Relaxed structures from a DFT study of Cl on O's site in amorphous In-Ga-Zn oxide (In:Ga:Zn = 1:1:2)

They can include metastable forms and reference structures, such as a clean host or a free molecule. Learned potentials proposed many of the starting structures, and made any amorphous part.

A periodic cell (ClGa18In18O89Zn36, charge +1), relaxed in r2SCAN:
162
Lattice="12.8336 0 0 0 12.8336 0 0 0 12.8336" pbc="T T T"
O 3.076 7.106 0.071
Zn 4.917 7.965 0.113
O 7.761 9.368 0.052
O 2.311 12.486 0.11
O 11.416 5.416 0.161
O 8.109 5.924 0.23
Zn 5.479 0.113 0.489
O 7.452 12.757 0.651
O 12.177 12.781 0.716
Zn 8.106 7.66 1.037
Ga 8.16 1.675 1.145
O 4.129 1.801 1.138
Zn 3.236 10.938 1.145
O 10.116 7.84 1.233
O 9.954 1.382 1.329
O 0.714 7.101 1.273
O 1.7 9.932 1.304
O 9.844 10.697 1.382
Zn 7.821 10.849 1.378
Ga 2.528 0.905 1.525
O 1.221 2.184 1.535
O 5.565 4.594 1.476
Ga 2.364 6.398 1.674
O 4.894 11.531 1.655
O 5.348 7.737 1.929
In 11.64 6.521 1.957
In 10.778 12.44 2.178
Zn 4.211 3.446 2.259
O 2.676 4.814 2.637
Zn 10.368 9.23 2.576
O 7.744 2.159 2.847
Zn 0.833 3.554 2.799
In 6.3 5.968 2.81
O 7.891 7.242 2.906
Zn 1.09 8.844 2.871
O 7.078 10.567 3.133
O 2.63 12.802 3.1
O 12.252 4.958 3.185
O 2.644 7.55 3.153
O 12.023 8.45 3.19
Ga 4.406 8.143 3.427
Ga 5.355 11.142 3.394
O 9.263 12.45 3.634
Zn 1.125 11.901 3.765
O 12.143 12.426 3.763
Zn 6.488 2.911 4.036
O 4.584 2.764 4.107
O 4.246 9.823 4.072
O 9.415 9.418 4.292
Ga 8.436 10.977 4.304
Zn 3.765 0.851 4.412
In 9.056 1.533 4.419
O 4.889 6.597 4.405
O 7.038 4.823 4.477
Ga 8.441 7.851 4.528
O 1.096 10.106 4.452
In 2.944 5.712 4.581
O 5.312 12.491 4.627
O 0.858 3.369 4.743
Zn 11.944 9.515 4.817
O 9.758 6.563 4.905
Ga 12.618 4.857 5.01
Ga 8.815 5.019 5.195
O 9.359 3.332 5.347
O 1.077 6.209 5.282
Zn 2.773 9.939 5.43
Ga 11.706 12.604 5.549
O 7.212 1.588 5.614
O 7.086 7.852 5.746
O 10.336 0.875 5.976
O 11.134 10.901 6.038
O 7.77 11.413 5.968
Ga 6.505 12.781 6.008
O 3.081 1.425 6.099
Zn 1.271 2.147 6.153
O 0.467 0.318 6.313
O 3.743 4.977 6.332
In 6.115 5.915 6.292
O 12.138 8.243 6.318
In 4.371 2.946 6.362
O 2.778 8.192 6.417
Ga 1.012 7.539 6.536
O 11.657 5.017 6.555
Zn 10.762 6.794 6.582
O 2.965 11.463 6.624
Zn 7.895 3.01 6.854
O 8.153 5.331 6.922
Zn 7.074 9.297 7.033
O 6.1 3.77 7.13
Zn 9.42 11.331 7.153
O 5.199 9.695 7.402
Zn 11.878 9.842 7.501
Ga 1.472 12.151 7.511
Ga 4.146 8.204 7.724
O 8.8 9.616 7.734
Ga 4.393 11.323 7.718
O 5.698 12.632 7.656
Zn 10.348 1.564 7.78
O 1.391 3.364 7.782
Zn 2.808 4.691 8.014
O 5.347 6.852 8.028
Zn 12.489 4.13 8.057
O 0.729 10.588 8.055
O 0.73 6.998 8.257
O 10.049 6.828 8.428
O 8.988 2.88 8.457
O 3.927 3.01 8.548
O 10.125 12.509 8.48
O 11.78 2.352 8.801
In 8.971 5.049 8.825
O 1.67 0.353 9.062
Zn 2.283 2.229 9.154
In 5.74 3.575 9.274
O 3.245 8.476 9.329
O 11.491 9.245 9.297
In 9.277 8.784 9.517
O 4.017 11.585 9.535
Ga 1.964 7.206 9.566
In 11.788 7.158 9.604
O 2.896 5.643 9.667
Zn 12.759 0.985 9.785
O 6.73 1.805 9.753
Zn 6.269 6.844 9.822
In 5.812 12.807 9.832
O 7.106 5.03 9.88
O 12.278 5.095 9.877
Zn 0.276 10.334 9.901
O 7.25 8.484 10.046
Ga 10.482 12.033 10.178
Zn 11.36 3.471 10.427
In 8.531 2.391 10.585
Zn 3.584 9.954 10.559
O 12.281 12.066 10.613
O 9.624 4.246 10.746
O 6.957 11.377 10.733
Zn 2.87 12.789 10.867
O 0.744 7.282 10.968
O 9.58 10.639 10.996
O 2.369 1.907 11.117
O 10.159 7.579 11.099
O 9.621 0.635 11.182
O 1.743 10.208 11.22
Ga 6.686 9.654 11.347
O 4.955 3.84 11.373
O 12.244 2.124 11.461
In 3.768 5.58 11.505
O 4.748 0.451 11.579
O 5.562 6.561 11.673
Zn 12.783 5.586 11.75
Zn 8.323 12.116 11.829
O 4.918 9.56 11.885
Zn 4.112 2.251 12.002
Zn 9.755 5.803 12.11
In 6.661 4.657 12.448
Zn 0.991 2.207 12.467
O 7.675 2.734 12.533
In 10.256 9.267 12.484
O 12.268 9.61 12.497
Zn 11.023 1.227 12.598
Cl 1.783 4.478 12.598
In 1.232 8.51 12.595
In 0.461 11.409 12.617

A periodic cell (ClGa18In18O89Zn36, charge +1), relaxed in HSE06:
162
Lattice="12.8336 0 0 0 12.8336 0 0 0 12.8336" pbc="T T T"
O 3.073 7.094 0.059
Zn 4.913 7.95 0.103
O 7.767 9.365 0.056
O 2.29 12.502 0.117
O 11.425 5.42 0.16
O 8.11 5.915 0.2
Zn 5.482 0.109 0.499
O 12.162 12.748 0.716
O 7.457 12.757 0.653
Zn 8.129 7.638 1.029
Ga 8.174 1.671 1.149
O 4.104 1.82 1.138
Zn 3.213 10.97 1.144
O 10.132 7.841 1.229
O 9.961 1.371 1.322
O 0.717 7.098 1.25
O 1.695 9.93 1.284
O 9.852 10.695 1.388
Zn 7.83 10.84 1.385
Ga 2.509 0.928 1.527
O 1.199 2.198 1.507
O 5.597 4.592 1.513
Ga 2.366 6.409 1.669
O 4.868 11.554 1.679
In 11.655 6.529 1.94
O 5.329 7.731 1.929
In 10.77 12.44 2.18
Zn 4.208 3.459 2.265
O 2.684 4.836 2.642
Zn 10.367 9.224 2.582
Zn 0.782 3.543 2.786
In 6.285 5.99 2.831
O 7.762 2.148 2.852
O 7.879 7.246 2.902
Zn 1.096 8.875 2.866
O 2.607 0.019 3.111
O 2.636 7.562 3.146
O 7.072 10.588 3.135
O 12.242 4.982 3.181
O 12.034 8.464 3.183
Ga 4.394 8.152 3.421
Ga 5.352 11.149 3.404
O 9.268 12.453 3.642
Zn 1.117 11.951 3.813
O 12.119 12.415 3.763
Zn 6.513 2.926 4.032
O 4.609 2.773 4.107
O 4.25 9.824 4.074
O 9.392 9.419 4.282
Ga 8.432 10.983 4.303
Zn 3.79 0.871 4.405
In 9.051 1.523 4.433
O 4.88 6.616 4.407
O 1.113 10.132 4.449
O 7.031 4.845 4.484
Ga 8.434 7.85 4.523
In 2.953 5.73 4.572
O 5.312 12.484 4.646
O 0.796 3.334 4.72
Zn 11.983 9.518 4.821
O 9.743 6.566 4.913
Ga 12.618 4.851 5.001
Ga 8.808 5.023 5.191
O 9.334 3.334 5.324
O 1.093 6.184 5.291
Zn 2.779 9.942 5.441
Ga 11.693 12.597 5.548
O 7.218 1.576 5.621
O 7.09 7.838 5.749
O 10.351 0.893 5.973
O 11.135 10.895 6.046
O 7.777 11.42 5.966
Ga 6.507 12.776 6.022
O 3.097 1.453 6.089
Zn 1.275 2.141 6.135
O 0.487 0.285 6.265
O 3.733 4.981 6.316
In 6.129 5.917 6.305
O 12.155 8.233 6.312
In 4.371 2.973 6.35
O 2.768 8.192 6.428
O 11.667 5.018 6.545
Ga 1.015 7.514 6.54
Zn 10.762 6.784 6.585
O 2.968 11.457 6.652
Zn 7.891 3.017 6.844
O 8.156 5.32 6.921
Zn 7.065 9.269 7.049
O 6.094 3.775 7.123
Zn 9.415 11.307 7.161
O 5.191 9.694 7.419
Zn 11.896 9.825 7.499
Ga 1.466 12.148 7.508
Ga 4.139 8.204 7.727
Ga 4.397 11.323 7.736
O 5.711 12.617 7.674
Zn 10.332 1.553 7.793
O 1.396 3.364 7.767
O 8.785 9.604 7.759
Zn 2.808 4.693 8.012
O 5.351 6.863 8.019
Zn 12.495 4.125 8.053
O 0.717 10.602 8.073
O 0.727 6.992 8.261
O 10.051 6.802 8.439
O 8.967 2.87 8.463
O 3.94 3.034 8.542
O 10.114 12.497 8.484
O 11.776 2.352 8.79
In 8.964 5.033 8.82
O 1.657 0.364 9.043
Zn 2.306 2.218 9.121
In 5.751 3.566 9.269
O 3.236 8.471 9.325
O 11.487 9.222 9.29
In 9.285 8.771 9.525
O 4.021 11.594 9.55
In 11.783 7.147 9.607
Ga 1.956 7.206 9.568
O 2.897 5.653 9.668
Zn 12.752 0.983 9.783
O 6.72 1.802 9.774
O 7.102 5.026 9.843
Zn 6.281 6.839 9.828
In 5.819 12.799 9.847
O 12.278 5.097 9.886
Zn 0.258 10.335 9.915
O 7.268 8.475 10.059
Ga 10.471 12.031 10.18
Zn 11.361 3.467 10.413
In 8.517 2.392 10.593
Zn 3.586 9.946 10.558
O 12.266 12.068 10.616
O 9.617 4.227 10.731
O 6.959 11.374 10.739
Zn 2.878 12.799 10.872
O 0.74 7.29 10.965
O 9.587 10.634 11.004
O 2.383 1.909 11.098
O 10.168 7.585 11.1
O 9.612 0.64 11.173
O 1.744 10.21 11.229
Ga 6.701 9.649 11.35
O 4.97 3.845 11.382
O 12.241 2.122 11.456
In 3.776 5.574 11.491
O 4.758 0.45 11.587
O 5.562 6.54 11.676
Zn 12.799 5.59 11.755
Zn 8.325 12.117 11.831
O 4.934 9.542 11.871
Zn 4.118 2.251 12.001
Zn 9.763 5.784 12.101
Zn 1 2.226 12.434
O 7.681 2.736 12.543
In 6.654 4.645 12.486
In 10.266 9.268 12.485
O 12.27 9.611 12.475
Zn 11.034 1.203 12.592
Cl 1.809 4.483 12.597
In 1.226 8.512 12.588
In 0.459 11.401 12.621

A periodic cell (Ga18In18O90Zn36), relaxed in r2SCAN:
162
Lattice="12.8336 0 0 0 12.8336 0 0 0 12.8336" pbc="T T T"
O 7.805 9.389 0.049
O 11.469 5.393 0.137
O 3.045 7.184 0.069
Zn 4.891 7.925 0.06
O 2.305 12.525 0.07
O 8.101 5.95 0.199
Zn 5.476 0.088 0.499
O 7.466 12.772 0.66
O 12.245 12.776 0.85
Zn 8.101 7.675 1.038
Ga 8.203 1.692 1.141
O 4.103 1.791 1.145
O 0.66 7.113 1.246
O 10.124 7.842 1.23
O 9.997 1.383 1.345
Zn 3.156 11.047 1.273
Ga 2.416 0.993 1.429
O 1.625 10.008 1.366
O 9.868 10.694 1.416
Zn 7.842 10.863 1.38
O 1.207 2.341 1.456
O 5.563 4.597 1.473
Ga 2.238 6.169 1.462
O 4.893 11.512 1.661
O 5.427 7.777 1.875
In 11.615 6.495 1.952
Zn 4.196 3.442 2.245
In 10.78 12.436 2.228
O 2.639 4.738 2.633
Zn 10.377 9.211 2.597
Zn 0.81 3.56 2.84
In 6.311 5.983 2.794
O 7.805 2.175 2.854
O 7.941 7.212 2.91
Zn 1.094 8.739 2.864
O 2.625 7.442 3.026
O 2.568 12.822 2.989
O 7.095 10.564 3.136
O 12.227 4.972 3.226
O 12.016 8.422 3.221
Ga 4.348 8.116 3.299
Ga 5.36 11.096 3.391
Zn 1.105 11.828 3.65
O 9.26 12.45 3.665
O 12.152 12.426 3.826
Zn 6.516 2.919 4.012
O 4.195 9.79 4.002
O 4.619 2.73 4.075
Zn 3.742 0.839 4.327
O 4.885 6.618 4.346
O 9.421 9.412 4.313
Ga 8.442 10.967 4.325
O 1.103 10.074 4.426
In 9.08 1.534 4.455
O 7.039 4.834 4.479
In 2.937 5.749 4.511
Ga 8.452 7.839 4.54
O 5.274 12.446 4.628
O 0.761 3.312 4.768
Zn 11.969 9.508 4.84
O 9.769 6.562 4.954
Ga 12.597 4.841 5.056
Ga 8.802 5.029 5.237
O 1.084 6.176 5.307
O 9.341 3.339 5.39
Zn 2.771 9.949 5.425
O 7.214 1.566 5.603
Ga 11.74 12.601 5.618
O 7.082 7.853 5.739
O 10.364 0.887 6.015
O 3.072 1.428 6.02
O 7.77 11.404 5.985
Ga 6.49 12.766 5.991
O 11.159 10.892 6.087
Zn 1.265 2.141 6.19
In 4.378 2.937 6.316
O 3.759 4.98 6.268
In 6.09 5.915 6.278
O 12.161 8.239 6.343
O 2.772 8.195 6.404
O 0.435 0.348 6.476
O 11.668 5.012 6.621
Zn 10.782 6.791 6.633
Ga 1.023 7.506 6.562
O 2.922 11.451 6.67
Zn 7.89 2.974 6.874
O 8.132 5.372 6.948
Zn 7.078 9.293 7.03
O 6.109 3.758 7.109
Zn 9.434 11.325 7.197
O 5.197 9.705 7.363
Zn 11.92 9.824 7.545
Ga 1.471 12.164 7.628
O 5.693 12.641 7.643
Ga 4.141 8.219 7.71
Ga 4.39 11.328 7.715
Zn 10.409 1.576 7.833
O 1.403 3.391 7.786
O 8.796 9.608 7.757
Zn 2.841 4.721 7.976
O 5.333 6.86 8.013
Zn 12.512 4.153 8.156
O 0.714 10.618 8.179
O 0.753 6.977 8.283
O 8.998 2.879 8.466
O 3.946 3.011 8.489
O 10.089 6.803 8.484
O 10.118 12.525 8.518
In 8.958 5.047 8.837
O 11.791 2.372 8.921
O 1.724 0.402 9.167
Zn 2.304 2.312 9.185
In 5.738 3.57 9.269
O 3.25 8.5 9.31
O 11.494 9.201 9.324
In 9.297 8.745 9.524
O 4.043 11.59 9.528
Ga 2.005 7.197 9.585
O 2.929 5.626 9.661
In 11.824 7.118 9.711
O 6.743 1.801 9.767
Zn 6.188 6.833 9.849
In 5.819 12.801 9.834
O 7.094 5.032 9.885
Zn 0.003 1.083 9.96
O 12.378 5.088 9.984
Zn 0.23 10.293 10.015
O 7.264 8.442 10.066
Ga 10.516 12.096 10.222
In 8.554 2.392 10.603
Zn 11.386 3.525 10.559
Zn 3.6 9.973 10.563
O 6.992 11.393 10.744
O 12.31 12.127 10.678
O 9.624 4.264 10.757
Zn 2.847 0.043 10.909
O 0.794 7.313 10.987
O 9.617 10.679 11.016
O 2.425 2.102 11.138
O 10.164 7.584 11.136
O 9.693 0.69 11.247
Ga 6.723 9.658 11.339
O 1.781 10.226 11.258
O 4.965 3.821 11.356
O 4.746 0.437 11.584
O 12.408 2.274 11.601
In 3.594 5.44 11.603
O 5.431 6.476 11.65
O 4.962 9.531 11.843
Zn 8.364 12.152 11.834
Zn 0.2 5.557 11.906
Zn 4.182 2.247 12.035
Zn 9.787 5.806 12.132
Zn 1.21 2.933 12.436
In 6.637 4.692 12.413
O 12.287 9.633 12.394
O 7.689 2.757 12.546
In 10.271 9.287 12.493
In 1.283 8.553 12.618
In 0.466 11.438 12.636
Zn 11.231 1.334 12.729
O 1.872 4.807 12.673

A periodic cell (ClGa18In18O89Zn36, charge -1), relaxed in r2SCAN:
162
Lattice="12.8336 0 0 0 12.8336 0 0 0 12.8336" pbc="T T T"
Zn 4.959 8.226 0.059
O 11.349 5.33 0.182
O 8.128 5.953 0.181
O 2.272 12.466 0.382
Zn 5.291 0.003 0.588
O 12.09 0.069 0.642
O 7.32 12.796 0.764
O 0.745 6.843 1
Zn 8.164 7.667 1.002
Zn 3.078 10.672 0.989
Ga 8.052 1.744 1.206
O 10.196 7.857 1.155
O 9.845 1.405 1.302
O 4.13 1.724 1.264
Zn 7.868 10.837 1.331
Ga 2.527 6.246 1.417
O 9.902 10.707 1.369
O 5.723 4.503 1.594
O 1.191 10.21 1.609
O 1.219 2.052 1.664
O 4.704 11.392 1.682
Ga 2.565 0.805 1.796
In 11.658 6.439 1.93
O 5.343 7.741 1.878
In 10.728 12.495 2.146
Zn 4.225 3.424 2.233
O 2.646 4.692 2.52
Zn 10.407 9.203 2.536
Zn 0.907 3.563 2.743
In 6.297 6.03 2.837
O 2.606 7.54 2.784
O 7.682 2.244 2.916
O 7.939 7.263 2.875
Zn 1.071 8.652 2.969
O 7.061 10.579 3.069
O 12.301 4.902 3.199
O 11.996 8.268 3.193
Zn 1.006 11.449 3.249
Ga 4.279 8.041 3.349
O 2.499 12.657 3.333
Ga 5.292 11.032 3.365
O 9.195 12.501 3.597
O 12.118 12.226 3.658
Zn 6.408 3.09 4.026
O 4.207 9.706 4.079
O 9.422 9.43 4.242
Ga 8.417 10.985 4.248
O 4.525 3.34 4.26
O 4.753 6.511 4.337
In 8.98 1.558 4.473
Ga 8.438 7.857 4.526
O 1.057 9.923 4.515
O 7.039 4.94 4.56
In 3.054 5.161 4.579
O 5.25 12.351 4.658
O 1.209 3.542 4.767
Zn 11.943 9.404 4.827
Zn 3.405 0.136 4.962
Ga 12.807 4.948 4.983
O 9.741 6.57 4.965
O 1.305 6.261 5.168
Ga 8.762 5.061 5.342
Zn 2.753 9.888 5.431
Ga 11.766 12.572 5.432
O 9.238 3.343 5.488
O 7.108 1.591 5.615
O 7.015 7.863 5.669
O 10.434 0.916 5.867
O 7.795 11.432 5.924
O 11.188 10.882 6.019
Ga 6.479 12.742 5.98
O 0.463 0.401 6.234
O 3.09 1.461 6.236
Zn 1.296 2.231 6.208
In 6.014 5.94 6.341
O 12.267 8.144 6.336
In 4.419 2.93 6.478
O 3.796 5.008 6.53
O 11.807 5.023 6.499
O 2.834 8.279 6.54
O 2.987 11.547 6.513
Zn 10.845 6.757 6.574
Ga 1.17 7.447 6.557
Zn 7.796 2.933 6.936
O 8.077 5.48 7.023
Zn 7.081 9.215 7.054
Zn 9.448 11.268 7.097
O 6.103 3.787 7.285
O 5.231 9.739 7.406
Zn 12.015 9.804 7.428
Ga 1.439 12.217 7.436
O 8.878 9.506 7.581
O 5.655 12.68 7.619
Zn 10.348 1.585 7.707
Ga 4.383 11.336 7.712
Ga 4.17 8.283 7.845
O 1.419 3.405 7.856
O 0.792 10.635 8.006
Zn 12.512 4.168 8.098
O 5.402 6.954 8.099
Zn 2.832 4.719 8.219
O 0.959 6.842 8.282
O 10.174 6.742 8.419
O 9.954 12.559 8.403
O 8.964 2.885 8.461
O 3.903 2.959 8.662
O 11.73 2.409 8.769
In 8.924 5.068 8.859
O 1.558 0.412 8.953
O 11.625 9.165 9.195
Zn 2.24 2.214 9.257
O 3.253 8.568 9.432
In 9.433 8.691 9.376
In 5.635 3.637 9.453
O 4.019 11.574 9.498
In 11.94 7.118 9.592
Zn 12.65 0.985 9.738
Ga 2.115 7.169 9.684
In 5.726 0.006 9.827
O 6.661 1.845 9.811
O 12.356 5.101 9.932
O 3.128 5.667 9.887
Zn 6.213 6.885 9.945
O 7.417 8.424 9.937
Zn 0.218 10.481 9.87
O 7.082 5.025 10.022
Ga 10.27 12.023 10.103
Zn 11.433 3.517 10.491
O 7.154 11.509 10.511
O 12.067 12.116 10.512
In 8.489 2.458 10.558
O 9.648 4.252 10.725
Zn 3.586 9.93 10.829
O 9.571 10.461 10.771
Zn 2.714 12.595 10.761
O 0.828 7.344 11.014
O 10.278 7.539 11.056
Ga 7.016 9.748 11.146
O 1.751 10.851 11.057
O 9.492 0.636 11.153
O 2.299 1.647 11.17
O 12.192 2.062 11.45
O 4.729 0.371 11.631
O 4.865 3.816 11.556
O 5.304 9.689 11.687
O 5.51 6.633 11.76
In 3.691 5.597 11.942
Zn 0.002 5.704 11.923
Zn 8.011 12.466 11.864
Zn 4.009 2.14 12.051
Zn 9.767 5.827 12.053
O 12.281 9.715 12.216
Cl 1.532 4.117 12.304
In 10.255 9.283 12.389
Zn 10.864 1.272 12.53
O 7.666 2.758 12.543
In 6.639 4.691 12.481
Zn 0.886 1.862 12.603
In 0.428 11.526 12.629
In 1.087 8.594 12.737
O 3.085 9.012 12.737
O 7.937 9.394 12.807

A periodic cell (ClGa18In18O89Zn36, charge -1), relaxed in HSE06:
162
Lattice="12.8336 0 0 0 12.8336 0 0 0 12.8336" pbc="T T T"
Zn 4.941 8.206 0.051
O 11.355 5.345 0.185
O 8.123 5.947 0.153
O 2.262 12.481 0.384
Zn 5.295 0.018 0.605
O 12.075 0.032 0.643
O 7.325 12.803 0.765
O 0.749 6.858 0.991
Zn 8.178 7.645 1.002
Zn 3.077 10.684 0.98
Ga 8.068 1.744 1.21
O 10.202 7.858 1.154
O 9.854 1.394 1.3
O 4.12 1.734 1.267
Zn 7.872 10.834 1.337
Ga 2.527 6.251 1.408
O 9.901 10.706 1.378
O 1.214 2.062 1.648
O 5.739 4.509 1.613
O 1.194 10.227 1.605
O 4.69 11.411 1.699
Ga 2.556 0.818 1.793
In 11.672 6.451 1.919
O 5.334 7.74 1.877
In 10.723 12.491 2.149
Zn 4.227 3.436 2.236
O 2.648 4.706 2.523
Zn 10.396 9.197 2.542
Zn 0.903 3.571 2.737
O 2.601 7.551 2.764
O 7.694 2.235 2.919
In 6.277 6.043 2.851
O 7.922 7.256 2.877
Zn 1.07 8.675 2.95
O 7.054 10.595 3.07
O 12.301 4.925 3.194
O 11.997 8.277 3.186
Ga 4.266 8.045 3.337
Zn 1.005 11.468 3.254
O 2.486 12.692 3.339
Ga 5.288 11.034 3.371
O 9.201 12.501 3.603
O 12.106 12.224 3.659
Zn 6.427 3.103 4.024
O 4.21 9.702 4.076
O 9.394 9.425 4.235
Ga 8.411 10.989 4.244
O 4.538 3.35 4.26
O 4.738 6.52 4.325
In 8.975 1.546 4.48
Ga 8.426 7.851 4.524
O 1.072 9.932 4.506
O 7.028 4.957 4.566
In 3.063 5.168 4.573
O 5.25 12.338 4.677
O 1.198 3.541 4.755
Zn 11.975 9.402 4.83
Zn 3.413 0.141 4.964
Ga 12.815 4.951 4.972
O 9.725 6.571 4.975
O 1.321 6.248 5.178
Ga 8.756 5.06 5.332
Zn 2.761 9.887 5.439
Ga 11.761 12.571 5.432
O 9.221 3.343 5.457
O 7.117 1.576 5.618
O 7.018 7.84 5.683
O 10.441 0.925 5.861
O 7.803 11.44 5.916
O 11.193 10.879 6.021
Ga 6.482 12.736 5.992
O 0.466 0.393 6.226
O 3.106 1.48 6.227
Zn 1.303 2.231 6.196
O 12.277 8.138 6.333
In 6.027 5.93 6.358
In 4.417 2.952 6.468
O 3.806 5.015 6.517
O 11.819 5.025 6.487
O 2.989 11.551 6.529
Zn 10.846 6.748 6.578
Ga 1.171 7.434 6.56
O 2.823 8.281 6.553
Zn 7.797 2.943 6.924
O 8.081 5.449 7.021
Zn 7.071 9.181 7.077
Zn 9.441 11.254 7.094
O 6.097 3.78 7.281
O 5.22 9.735 7.42
Zn 12.028 9.793 7.428
Ga 1.435 12.221 7.436
O 8.861 9.505 7.611
O 5.67 12.661 7.634
Zn 10.338 1.575 7.716
Ga 4.386 11.336 7.721
O 1.428 3.411 7.847
Ga 4.163 8.279 7.849
O 0.782 10.65 8.016
Zn 12.522 4.17 8.094
O 5.405 6.96 8.093
Zn 2.844 4.722 8.215
O 0.949 6.842 8.283
O 10.165 6.729 8.427
O 9.938 12.55 8.403
O 8.949 2.878 8.465
O 3.916 2.985 8.657
O 11.73 2.412 8.76
O 1.553 0.422 8.946
In 8.923 5.053 8.856
Zn 2.261 2.212 9.235
O 11.619 9.154 9.192
O 3.241 8.557 9.429
In 9.435 8.692 9.39
In 5.652 3.618 9.45
O 4.023 11.582 9.504
In 11.926 7.117 9.595
Zn 12.645 0.986 9.739
Ga 2.098 7.167 9.684
O 6.658 1.831 9.831
In 5.734 12.822 9.842
O 12.345 5.108 9.932
O 3.112 5.675 9.89
Zn 6.232 6.875 9.95
Zn 0.204 10.497 9.876
O 7.084 5.013 9.993
O 7.428 8.42 9.951
Ga 10.257 12.021 10.1
Zn 11.434 3.511 10.477
O 7.149 11.499 10.536
O 12.047 12.122 10.502
In 8.48 2.461 10.562
O 9.645 4.237 10.713
Zn 3.584 9.923 10.819
O 9.58 10.458 10.779
Zn 2.711 12.6 10.761
O 0.813 7.352 11.006
O 9.485 0.646 11.144
O 10.282 7.547 11.057
O 1.742 10.865 11.067
O 2.315 1.658 11.157
Ga 7.016 9.736 11.161
O 12.194 2.063 11.451
O 4.743 0.368 11.637
O 4.881 3.818 11.556
O 5.302 9.665 11.679
O 5.511 6.612 11.76
In 3.699 5.589 11.927
Zn 0.004 5.703 11.915
Zn 8.016 12.475 11.867
Zn 4.019 2.136 12.05
Zn 9.772 5.814 12.048
O 12.283 9.713 12.237
Cl 1.543 4.127 12.3
In 10.26 9.282 12.393
Zn 10.876 1.243 12.524
O 7.675 2.762 12.55
In 6.636 4.682 12.505
Zn 0.902 1.877 12.583
In 1.088 8.592 12.721
O 3.072 9.022 12.728
In 0.437 11.512 12.652
O 7.943 9.392 12.812

A periodic cell (Ga18In18O90Zn36), relaxed in r2SCAN:
162
Lattice="12.8336 0 0 0 12.8336 0 0 0 12.8336" pbc="T T T"
O 7.839 9.439 0.048
O 11.539 5.511 0.14
O 8.09 6.036 0.095
Zn 5.36 0.004 0.477
O 3.017 8.21 0.529
O 7.361 12.799 0.627
O 12.17 0.082 0.88
Zn 8.129 7.714 1.017
Ga 8.124 1.712 1.144
Zn 3.409 10.107 1.072
O 4.237 1.736 1.18
O 10.16 7.926 1.189
O 9.909 1.392 1.348
O 0.65 7.348 1.383
O 9.867 10.754 1.404
Zn 7.843 10.927 1.353
O 5.663 4.556 1.495
Ga 2.338 6.495 1.51
O 1.461 10.398 1.471
Ga 2.561 0.981 1.6
O 1.464 2.472 1.56
O 4.671 11.41 1.585
O 5.408 7.701 1.854
In 11.611 6.562 1.986
Zn 4.178 3.498 2.234
In 10.748 12.491 2.263
O 2.69 4.899 2.588
Zn 10.333 9.268 2.602
Zn 0.918 3.728 2.842
In 6.359 5.978 2.805
O 7.778 2.217 2.863
O 7.977 7.252 2.884
Zn 1.02 8.663 2.984
O 7.018 10.681 3.079
O 2.482 12.823 3.129
O 12.256 5.046 3.247
O 2.658 7.505 3.163
Zn 1.051 11.532 3.191
Ga 4.422 8.109 3.348
O 11.91 8.437 3.304
Ga 5.26 11.168 3.317
O 9.211 12.494 3.671
O 12.173 12.255 3.791
Zn 6.494 3.023 3.957
O 4.198 9.801 3.985
O 4.633 3.166 4.13
O 9.364 9.484 4.301
Ga 8.36 11.016 4.296
O 4.945 6.626 4.373
O 1.087 10.009 4.441
In 9.073 1.587 4.451
O 7.132 4.911 4.498
In 2.998 5.694 4.519
Ga 8.469 7.865 4.53
O 5.193 12.443 4.644
Zn 3.35 0.307 4.805
O 0.865 3.44 4.789
Zn 11.936 9.569 4.883
O 9.806 6.623 4.976
Ga 12.643 4.93 5.076
Ga 8.857 5.08 5.287
O 1.145 6.237 5.328
O 9.359 3.373 5.433
Zn 2.753 9.94 5.394
O 7.212 1.585 5.589
Ga 11.822 12.621 5.569
O 7.092 7.904 5.713
O 10.463 0.954 5.932
O 7.737 11.422 5.979
Ga 6.47 12.798 5.959
O 3.045 1.517 6.175
Zn 1.237 2.257 6.24
O 11.207 10.948 6.153
In 4.413 2.999 6.258
O 3.808 5.058 6.312
In 6.123 5.957 6.282
O 12.199 8.304 6.393
O 0.43 0.444 6.543
O 2.779 8.271 6.462
O 2.911 11.59 6.542
O 11.701 5.092 6.639
Ga 1.053 7.544 6.597
Zn 10.809 6.872 6.662
Zn 7.905 2.986 6.861
O 8.164 5.464 6.975
Zn 7.083 9.361 6.972
O 6.152 3.788 7.096
Zn 9.459 11.348 7.178
O 5.184 9.728 7.284
Zn 12.056 9.906 7.586
Ga 4.378 11.335 7.621
O 5.646 12.678 7.597
Ga 4.167 8.238 7.725
Ga 1.507 12.289 7.674
Zn 10.43 1.653 7.762
O 1.403 3.457 7.842
O 8.759 9.674 7.787
Zn 2.858 4.761 7.948
O 5.376 6.906 8.025
Zn 12.54 4.269 8.196
O 0.777 7.055 8.334
O 0.812 10.741 8.298
O 8.999 2.934 8.464
O 3.984 3.062 8.489
O 10.13 6.853 8.519
O 10.082 12.617 8.476
O 11.769 2.486 8.899
In 8.967 5.104 8.852
In 5.821 3.515 9.233
O 1.773 0.536 9.267
Zn 2.351 2.433 9.277
O 3.291 8.524 9.337
O 11.504 9.289 9.323
O 4.036 11.518 9.431
In 9.29 8.767 9.516
O 2.945 5.675 9.605
Ga 2.038 7.239 9.645
O 6.802 1.73 9.733
In 11.867 7.212 9.743
In 5.769 12.795 9.786
Zn 12.765 1.15 9.872
O 7.103 5.039 9.9
Zn 6.128 6.802 9.893
O 12.472 5.187 10.07
O 7.263 8.391 10.128
Zn 0.173 10.428 10.123
Ga 10.468 12.152 10.174
In 8.574 2.45 10.584
Zn 11.455 3.629 10.597
Zn 3.676 9.933 10.579
O 12.253 12.254 10.646
O 6.931 11.397 10.732
O 9.671 4.326 10.756
Zn 2.784 12.517 10.852
O 0.83 7.502 11.026
O 9.572 10.74 10.977
O 10.208 7.677 11.15
O 9.643 0.718 11.233
O 2.501 2.95 11.197
O 5.159 3.604 11.349
O 1.921 10.609 11.317
In 3.528 4.927 11.413
Ga 6.747 9.661 11.352
O 4.594 0.333 11.516
O 12.343 2.25 11.592
O 5.195 6.319 11.625
Zn 8.288 12.213 11.789
O 4.998 9.516 11.903
Zn 4.127 2.127 12.04
Zn 0.321 5.636 11.973
Zn 9.832 5.882 12.124
O 12.286 9.902 12.207
In 6.65 4.687 12.42
Zn 1.17 2.389 12.508
O 7.757 2.8 12.534
In 10.269 9.399 12.474
O 2.026 0.372 12.689
Zn 11.073 1.33 12.672
In 1.103 8.754 12.684
In 0.533 11.693 12.701
O 2.1 5.487 12.767
Zn 4.869 7.772 12.821
